Relaxed point defects in LiPN2 (I-42d)

Each is one defect in a periodic cell, named by the atoms that it adds and removes. Nearby atoms may have rearranged, and its site needn't be the most stable one. Unless it was free, the lattice is the bulk crystal's, which may come from another functional.

P in place of one Li atom (Li23N48P25, charge +4), loosely relaxed in r2SCAN:
96
Lattice="4.527 -4.527 7.2519 -4.527 4.527 7.2519 -4.527 -9.0539 0" pbc="T T T"
P 0.001 -0.002 0.004
P -2.266 -4.528 1.845
Li -4.565 -6.72 1.984
Li 0.031 -2.338 1.982
N -3.401 -5.274 2.721
N -1.133 -3.784 2.725
N -3.434 -9.847 2.818
N -1.092 0.785 2.816
P -4.524 -4.512 3.631
P -0.006 -4.544 3.63
Li -6.784 -6.76 3.654
Li -2.277 -6.767 3.735
Li -2.253 -2.288 3.739
Li 2.251 -2.296 3.657
P 0 -0.003 3.76
N -5.282 -5.654 4.517
N 0.75 -3.402 4.518
N -0.762 -5.647 4.556
N -3.768 -3.406 4.555
N -3.775 -7.931 4.652
N -0.754 -1.125 4.654
Li 2.183 -4.585 5.284
Li -6.717 -4.474 5.287
Li -2.242 -9.055 5.533
P -0.019 -6.776 5.456
P -4.542 -6.741 5.474
Li -2.267 -4.53 5.503
P -4.513 -2.282 5.46
P 0.011 -2.315 5.477
Li -2.288 -0.002 5.535
N -5.783 -7.441 6.319
N 1.252 -1.615 6.323
N -1.122 -7.525 6.381
N -3.43 -6.015 6.412
N 1.159 -6.003 6.354
N -5.69 -3.058 6.355
N -1.102 -3.045 6.41
N -3.408 -1.533 6.383
N -0.914 -12.309 6.462
N -3.62 3.247 6.457
P 2.275 -6.81 7.18
P -6.802 -2.243 7.178
Li -0.002 -0.002 7.202
Li 0.006 -9.031 7.254
P -6.802 -6.763 7.341
P -2.272 -6.786 7.282
Li -4.513 -4.508 7.328
Li -0.017 -4.549 7.323
P -2.258 -2.272 7.282
P 2.271 -2.294 7.343
Li -4.536 -0.025 7.251
N -3.022 -7.961 8.138
N 3.256 -5.449 8.06
N -7.785 -3.606 8.064
N -1.511 -1.094 8.137
N -1.448 -10.224 8.163
N 1.587 -7.841 8.195
N -6.06 -5.651 8.224
N -1.52 -5.675 8.215
N -3.009 -3.38 8.219
N 1.531 -3.407 8.226
N -6.116 -1.213 8.196
N -3.085 1.169 8.161
P -2.248 -9.063 9.053
Li -4.498 -6.798 9.058
Li 0.009 -6.781 9.075
P -2.265 -4.53 9.104
Li -4.542 -2.277 9.077
Li -0.036 -2.26 9.057
P -2.285 0.008 9.052
P -6.836 -4.614 9.175
P 2.305 -4.445 9.177
N -3.389 -9.84 9.938
N -1.145 0.781 9.94
N -1.124 -8.304 9.959
N -3.432 -5.27 10
N 1.217 -5.297 10
N -5.748 -3.762 9.998
N -1.1 -3.788 10.001
N -3.408 -0.755 9.956
Li -2.213 -6.769 10.78
Li -2.319 -2.288 10.777
P -0.002 -0.002 10.791
P -4.566 -4.523 10.901
P 0.033 -4.535 10.9
N -3.736 -7.944 11.715
N -0.794 -1.114 11.715
N -5.313 -5.71 11.818
N -0.72 -5.665 11.8
N -3.809 -3.392 11.798
N 0.787 -3.35 11.815
P -4.437 -6.81 12.606
Li -2.265 -4.528 12.568
P -0.094 -2.253 12.601
N -3.395 -6.027 13.556
N -1.137 -3.031 13.554

P in place of one Li atom (Li23N48P25, charge +3, atomic moments summing to 0.7 μB), loosely relaxed in r2SCAN:
96
Lattice="4.527 -4.527 7.2519 -4.527 4.527 7.2519 -4.527 -9.0539 0" pbc="T T T"
P -0.005 -0.004 0.168
P -2.266 -4.529 1.831
Li -4.532 -6.738 1.941
Li 0 -2.321 1.943
N -3.39 -5.292 2.724
N -1.142 -3.767 2.726
N -3.416 -9.805 2.762
N -1.115 0.746 2.763
P -4.52 -4.515 3.616
P -0.01 -4.542 3.616
Li -2.279 -6.769 3.718
Li -2.251 -2.288 3.719
P -0.001 -0.001 3.714
N -0.766 -5.661 4.528
N -5.29 -5.645 4.512
N -3.764 -3.395 4.527
N 0.76 -3.411 4.511
N -3.796 -7.922 4.617
N -0.734 -1.133 4.619
Li 2.191 -4.584 5.342
Li -6.724 -4.474 5.342
P -0.031 -6.788 5.445
P -4.501 -2.271 5.444
Li -2.249 -9.066 5.506
P -4.557 -6.743 5.462
Li -2.266 -4.529 5.469
P 0.026 -2.314 5.461
Li -2.283 0.008 5.506
N -5.789 -7.439 6.317
N 1.257 -1.619 6.319
N -1.152 -7.537 6.353
N -3.434 -6.019 6.393
N 1.109 -6.02 6.352
N -5.64 -3.039 6.35
N -1.098 -3.039 6.39
N -3.38 -1.522 6.355
N -0.92 -12.294 6.488
N -3.611 3.234 6.488
Li 0.002 -9.048 7.236
P 2.216 -6.815 7.213
P -6.745 -2.243 7.215
Li -4.532 -0.009 7.236
Li -0.002 -0.001 7.199
P -2.28 -6.79 7.269
P -6.812 -6.742 7.34
Li -0.03 -4.552 7.296
Li -4.501 -4.504 7.297
P -2.25 -2.267 7.269
P 2.282 -2.314 7.34
N -3.026 -7.961 8.136
N 3.052 -5.604 8.099
N -7.581 -3.451 8.101
N -1.504 -1.094 8.134
N -1.459 -10.231 8.172
N 1.518 -7.9 8.178
N -1.523 -5.675 8.198
N -6.041 -5.633 8.21
N -3.006 -3.381 8.199
N 1.51 -3.423 8.211
N -6.047 -1.156 8.179
N -3.071 1.175 8.172
P -2.255 -9.069 9.053
Li -4.499 -6.798 9.057
Li -0.011 -6.79 9.09
P -2.266 -4.529 9.095
Li -4.522 -2.269 9.091
Li -0.034 -2.259 9.056
P -2.277 0.011 9.052
P -6.782 -4.551 9.153
P 2.25 -4.506 9.154
N -3.397 -9.839 9.941
N -1.135 0.78 9.942
N -1.128 -8.305 9.953
N -3.416 -5.281 10
N 1.167 -5.293 10.035
N -5.697 -3.767 10.037
N -1.115 -3.778 10.001
N -3.404 -0.754 9.951
Li -2.22 -6.779 10.814
Li -2.311 -2.279 10.813
P -0.002 -0.002 10.812
Li -2.269 -11.296 10.886
P -4.536 -4.543 10.924
P 0.007 -4.514 10.923
Li -2.262 2.24 10.886
N -3.728 -7.952 11.732
N -0.802 -1.105 11.731
N -5.29 -5.721 11.84
N -0.738 -5.649 11.817
N -3.791 -3.408 11.818
N 0.761 -3.336 11.84
P -4.417 -6.825 12.647
Li -2.266 -4.53 12.627
P -0.115 -2.234 12.646
N -3.357 -6.044 13.575
N -1.174 -3.017 13.573

One interstitial Li atom (Li47N92P46, charge +1), relaxed in r2SCAN:
185
Lattice="4.527 -9.0539 -7.2519 -9.0539 -4.527 -7.2519 -2.2635 6.7904 -10.8779" pbc="T T T"
N -5.651 -7.544 -22.66
P -6.78 -6.785 -21.757
Li -4.532 -4.529 -21.765
N -7.557 -3.394 -20.858
N -6.03 -5.653 -20.846
N -3.019 -3.395 -20.84
P -6.806 -4.525 -19.953
P -2.262 -4.525 -19.953
Li -4.535 -2.254 -19.951
Li -4.528 -6.789 -19.932
Li -9.054 -2.259 -19.945
N -5.66 -8.299 -19.038
N -3.378 -5.264 -18.984
N -5.675 -3.759 -19.047
N -1.145 -3.786 -18.986
N -7.922 -0.756 -19.039
N -10.178 0.758 -19.041
Li -2.26 -6.879 -18.153
Li -2.266 -2.171 -18.163
P -4.531 -9.061 -18.135
Li -6.805 -6.792 -18.142
P -4.577 -4.514 -18.129
P 0.053 -4.538 -18.129
Li -6.801 -2.253 -18.128
P -9.049 0.001 -18.13
Li -2.262 -4.524 -17.411
N -5.286 -10.189 -17.228
N -3.779 -7.921 -17.233
N -5.306 -5.655 -17.224
N -0.729 -5.67 -17.227
N -8.296 -3.393 -17.22
N -3.796 -3.385 -17.221
N 0.78 -3.398 -17.22
N -9.809 -1.129 -17.222
N -5.288 -1.122 -17.224
N -0.75 -1.134 -17.236
N -8.293 1.132 -17.222
P -4.525 -11.319 -16.322
Li -2.268 -9.076 -16.333
P -4.548 -6.8 -16.33
Li -6.811 -4.523 -16.304
P -9.055 -2.261 -16.315
P 0.018 -2.253 -16.33
P -4.537 -2.243 -16.309
Li -6.793 0.005 -16.312
Li -2.262 0.02 -16.336
P -9.047 2.264 -16.318
N -3.394 -10.563 -15.414
N -5.671 -7.551 -15.419
N -1.137 -7.569 -15.419
N -3.41 -6.061 -15.413
N -5.659 -3.011 -15.404
N -1.121 -2.993 -15.414
N -7.927 -1.502 -15.407
N -3.393 -1.482 -15.415
N 1.142 -1.503 -15.417
N -5.658 1.51 -15.404
N -1.133 1.504 -15.417
N -7.919 3.023 -15.406
Li -2.279 -4.52 -15.248
Li -4.536 -9.062 -14.513
P -6.804 -6.796 -14.508
P -2.276 -6.84 -14.51
Li -4.621 -4.528 -14.477
Li 0.083 -4.523 -14.489
P -6.799 -2.259 -14.501
P -2.251 -2.211 -14.509
Li -9.052 0.004 -14.498
Li -4.529 0.015 -14.494
Li 0.004 0.009 -14.517
P -6.79 2.264 -14.502
P -2.26 2.267 -14.51
N -1.524 -5.643 -13.656
N -3.004 -3.409 -13.655
N -3.017 -12.452 -13.598
N -6.034 -10.185 -13.606
N -1.506 -10.193 -13.597
N -3.027 -7.939 -13.59
N -6.047 -5.668 -13.597
N -7.552 -3.395 -13.599
N 1.515 -3.388 -13.598
N -6.035 -1.131 -13.598
N -1.497 -1.112 -13.591
N -7.544 1.139 -13.586
N -3.017 1.142 -13.593
N -6.033 3.398 -13.587
N -1.496 3.399 -13.61
Li -4.524 -11.315 -12.703
P -2.262 -9.07 -12.684
Li -4.538 -6.797 -12.694
Li -0.001 -6.793 -12.705
P -6.799 -4.53 -12.693
P -2.265 -4.527 -12.688
P 2.267 -4.527 -12.695
Li -9.057 -2.267 -12.689
Li -4.527 -2.263 -12.702
Li 0.006 -2.257 -12.692
P -6.79 -0.004 -12.69
P -2.262 0.018 -12.682
Li -4.521 2.259 -12.693
P -2.245 4.53 -12.703
N -3.396 -9.819 -11.781
N -5.658 -8.3 -11.796
N -1.134 -8.299 -11.785
N -7.927 -5.284 -11.785
N -3.396 -5.284 -11.802
N 1.126 -5.282 -11.799
N -5.656 -3.774 -11.799
N -1.135 -3.769 -11.8
N -7.923 -0.759 -11.786
N -3.39 -0.761 -11.79
N 1.125 -0.753 -11.789
N -5.65 0.747 -11.788
N -1.132 0.768 -11.776
N -3.375 3.764 -11.795
P -4.532 -9.054 -10.883
P 0 -9.053 -10.88
Li -6.787 -6.792 -10.893
Li -2.27 -6.796 -10.872
Li 2.26 -6.793 -10.883
P -4.53 -4.528 -10.885
P 0 -4.525 -10.887
Li -6.789 -2.269 -10.885
Li -2.262 -2.258 -10.867
P -4.522 -0.012 -10.879
P -0.001 0.005 -10.874
Li -2.255 2.261 -10.868
N -3.774 -7.923 -9.978
N 0.752 -7.925 -9.968
N -5.285 -5.661 -9.984
N -0.761 -5.656 -9.985
N -8.297 -3.396 -9.976
N -3.769 -3.4 -9.98
N 0.751 -3.393 -9.983
N -5.282 -1.14 -9.976
N -0.759 -1.129 -9.974
N -3.767 1.12 -9.969
Li 2.266 -9.053 -9.062
P -4.531 -6.792 -9.072
P -0.004 -6.781 -9.073
Li -6.788 -4.528 -9.073
Li -2.266 -4.526 -9.065
Li 2.258 -4.528 -9.076
P -4.527 -2.272 -9.068
P -0.007 -2.265 -9.07
Li -2.26 -0.005 -9.059
P -4.518 2.244 -9.057
Li -2.241 4.524 -9.051
N -1.141 -7.535 -8.17
N 3.395 -7.548 -8.166
N -3.401 -6.03 -8.167
N 1.13 -6.031 -8.165
N -5.66 -3.025 -8.162
N -1.136 -3.022 -8.164
N -3.397 -1.512 -8.163
N 1.124 -1.51 -8.163
N -1.131 1.506 -8.157
N -3.397 3.011 -8.153
P -2.271 -6.78 -7.258
P 2.267 -6.785 -7.263
Li -9.039 -4.523 -7.264
Li -4.528 -4.528 -7.254
Li -0.005 -4.524 -7.257
P -6.791 -2.269 -7.256
P -2.266 -2.266 -7.254
Li -0.005 -0.003 -7.251
Li -4.524 -0.016 -7.25
P -2.26 2.257 -7.248
N 1.499 -3.4 -6.35
N -1.512 -5.654 -6.35
N -3.024 -3.395 -6.345
N -1.511 -1.134 -6.346
N -3.022 1.127 -6.345
N -1.507 3.394 -6.347
P -2.265 -4.524 -5.439
P 2.261 -4.529 -5.446
Li -4.526 -2.266 -5.446
Li -0.003 -2.264 -5.443
P -2.266 -0.004 -5.438
N -1.132 -3.769 -4.534
N -3.399 -0.76 -4.53
N -1.136 0.754 -4.532
Li -2.256 -2.265 -3.639
P -0.004 0 -3.626
N -0.759 -1.133 -2.718

One Li vacancy (Li45N92P46, charge -1), relaxed in r2SCAN:
183
Lattice="4.527 -9.0539 -7.2519 -9.0539 -4.527 -7.2519 -2.2635 6.7904 -10.8779" pbc="T T T"
N -5.65 -7.545 -22.649
P -6.791 -6.792 -21.761
Li -4.533 -4.537 -21.779
N -3.023 -3.4 -20.851
N -6.035 -5.659 -20.847
N -7.548 -3.396 -20.848
Li -4.528 -6.792 -19.955
Li -4.53 -2.268 -19.95
P -6.791 -4.528 -19.944
P -2.264 -4.53 -19.943
Li -9.058 -2.257 -19.944
N -10.15 0.718 -19.066
N -5.651 -8.298 -19.036
N -3.399 -5.286 -19.036
N -5.66 -3.771 -19.033
N -1.138 -3.781 -19.032
N -7.902 -0.771 -19.027
P -4.521 -9.055 -18.124
Li -6.787 -6.793 -18.135
Li -2.265 -6.794 -18.134
P -4.527 -4.527 -18.128
P -0.003 -4.529 -18.115
Li -6.788 -2.268 -18.127
Li -2.256 -2.265 -18.131
P -9.051 -0.001 -18.141
N -5.272 -10.181 -17.221
N -3.764 -7.918 -17.219
N -5.284 -5.658 -17.22
N -0.77 -5.68 -17.229
N -8.295 -3.399 -17.218
N -3.77 -3.395 -17.221
N 0.716 -3.431 -17.188
N -9.8 -1.137 -17.225
N -5.284 -1.133 -17.222
N -0.756 -1.132 -17.224
N -8.3 1.131 -17.227
P -4.534 -11.329 -16.297
Li -2.266 -9.059 -16.301
P -4.524 -6.789 -16.313
Li -6.79 -4.528 -16.314
Li -2.257 -4.523 -16.316
P -9.053 -2.263 -16.315
P -4.527 -2.263 -16.314
P 0.009 -2.27 -16.327
Li -6.798 0.003 -16.324
Li -2.259 -0.005 -16.323
P -9.065 2.268 -16.328
N -3.395 -10.564 -15.4
N -5.657 -7.546 -15.406
N -1.129 -7.546 -15.399
N -3.394 -6.031 -15.405
N -5.659 -3.022 -15.409
N -1.138 -3.011 -15.403
N -7.918 -1.508 -15.409
N -3.4 -1.504 -15.405
N 1.122 -1.512 -15.396
N -5.657 1.499 -15.41
N -1.141 1.506 -15.413
N -7.917 3.007 -15.404
Li -4.527 -9.062 -14.496
P -6.79 -6.79 -14.499
P -2.262 -6.788 -14.497
Li -4.526 -4.524 -14.497
Li 0.008 -4.517 -14.522
P -6.788 -2.263 -14.501
P -2.264 -2.26 -14.5
Li -9.057 0.004 -14.511
Li -4.528 0 -14.501
Li 0.002 -0.003 -14.514
P -6.79 2.258 -14.502
P -2.269 2.264 -14.5
N -2.982 -12.413 -13.56
N -6.045 -10.18 -13.598
N -1.493 -10.164 -13.602
N -3.022 -7.913 -13.587
N -6.034 -5.656 -13.596
N -1.505 -5.653 -13.593
N -7.545 -3.394 -13.594
N -3.023 -3.39 -13.587
N 1.51 -3.396 -13.591
N -6.029 -1.135 -13.593
N -1.51 -1.127 -13.592
N -7.542 1.126 -13.593
N -3.027 1.13 -13.593
N -6.032 3.388 -13.591
N -1.52 3.391 -13.599
Li -4.538 -11.382 -12.768
P -2.26 -9.051 -12.688
Li -4.531 -6.788 -12.682
Li 0.004 -6.79 -12.687
P -6.792 -4.527 -12.684
P -2.265 -4.523 -12.686
P 2.267 -4.526 -12.688
Li -9.054 -2.264 -12.677
Li -4.527 -2.263 -12.681
Li 0.002 -2.263 -12.701
P -6.786 -0.002 -12.686
P -2.266 0.002 -12.687
Li -4.523 2.271 -12.679
P -2.258 4.539 -12.675
N -3.401 -9.812 -11.795
N -5.664 -8.295 -11.78
N -1.132 -8.294 -11.773
N -7.923 -5.281 -11.782
N -3.397 -5.28 -11.777
N 1.137 -5.286 -11.777
N -5.66 -3.769 -11.781
N -1.129 -3.769 -11.78
N -7.914 -0.756 -11.778
N -3.394 -0.757 -11.776
N 1.13 -0.756 -11.783
N -5.654 0.755 -11.782
N -1.134 0.758 -11.778
N -3.396 3.775 -11.776
P -4.528 -9.058 -10.883
P 0.004 -9.055 -10.871
Li -6.801 -6.786 -10.853
Li -2.265 -6.79 -10.878
Li 2.274 -6.797 -10.852
P -4.533 -4.526 -10.868
P 0.002 -4.53 -10.875
Li -6.796 -2.268 -10.858
Li -2.263 -2.264 -10.874
P -4.525 0.001 -10.871
P 0 0.001 -10.876
Li -2.264 2.274 -10.873
N -3.769 -7.922 -9.981
N 0.759 -7.929 -9.958
N -5.286 -5.656 -9.96
N -0.759 -5.663 -9.974
N -8.302 -3.388 -9.977
N -3.769 -3.395 -9.968
N 0.758 -3.396 -9.969
N -5.283 -1.13 -9.965
N -0.755 -1.133 -9.969
N -3.766 1.127 -9.961
P -4.526 -6.796 -9.064
P -0.001 -6.791 -9.059
Li -2.263 -4.529 -9.064
Li 2.268 -4.535 -9.059
P -4.528 -2.264 -9.06
P 0.002 -2.264 -9.062
Li -2.26 0 -9.059
P -4.529 2.264 -9.063
Li -2.254 4.593 -9.144
Li 2.327 -9.064 -8.982
Li -6.855 -4.517 -8.982
N -1.138 -7.554 -8.162
N 3.358 -7.51 -8.186
N -3.392 -6.034 -8.162
N -5.654 -3.012 -8.151
N -1.131 -3.021 -8.157
N -3.392 -1.506 -8.157
N 1.132 -1.506 -8.155
N -1.129 1.506 -8.155
N -3.39 3.024 -8.166
N 1.109 -6.021 -8.145
P -2.265 -6.793 -7.254
P 2.26 -6.79 -7.26
Li -4.537 -4.529 -7.252
Li -4.522 0.004 -7.25
P -2.262 2.27 -7.254
Li -0.005 -4.525 -7.242
P -6.789 -2.261 -7.234
P -2.264 -2.266 -7.249
Li 0 0.002 -7.243
N -1.51 -5.663 -6.346
N -3.022 -3.4 -6.346
N 1.503 -3.391 -6.341
N -1.508 -1.134 -6.343
N -3.018 1.134 -6.349
N -1.504 3.395 -6.341
P -2.266 -4.532 -5.438
P 2.259 -4.528 -5.435
Li -4.533 -2.266 -5.434
Li -0.002 -2.261 -5.422
P -2.263 0.003 -5.437
N -1.138 -3.774 -4.533
N -3.395 -0.755 -4.533
N -1.132 0.755 -4.532
Li -2.262 -2.26 -3.614
P -0.002 0 -3.615
N -0.755 -1.14 -2.727
